Relaxed surfaces of NNb2In7 (R-3m)

Miller indices refer to the conventional cell with roughly a = 3.2 Å, c = 73.1 Å. A slab's termination, or an adsorbate's site, needn't be the most stable one. Unless it was free, the lattice is the bulk crystal's, which may come from another functional.

A (0001) slab (7 In, 1 N and 2 Nb atoms), relaxed in PBEsol with the first 6 atoms held:
10
Lattice="3.1834 0 0 -1.5917 2.7569 0 0 0 36.3434" pbc="T T F"
In 0 1.838 13.141
In 0 1.838 16.03
Nb 0 0 18.415
N 1.592 0.919 19.547
Nb 0 1.838 20.68
In 0 0 23.065
In 0.037 0.062 7.354
In 0.078 1.973 10.16
In 0.003 0.001 25.946
In 1.586 0.924 28.716

A (0001) slab (7 In, 1 N and 2 Nb atoms), relaxed in PBEsol with the first 6 atoms held:
10
Lattice="3.1834 0 0 -1.5917 2.7569 0 0 0 36.0945" pbc="T T F"
In 1.592 0.919 12.892
In 1.592 0.919 15.892
In 1.592 0.919 18.781
Nb 0 1.838 21.166
N 0 0 22.298
Nb 1.592 0.919 23.431
In 0 0 7.334
In 0 1.838 10.117
In 0 1.838 25.818
In 0 1.838 28.7
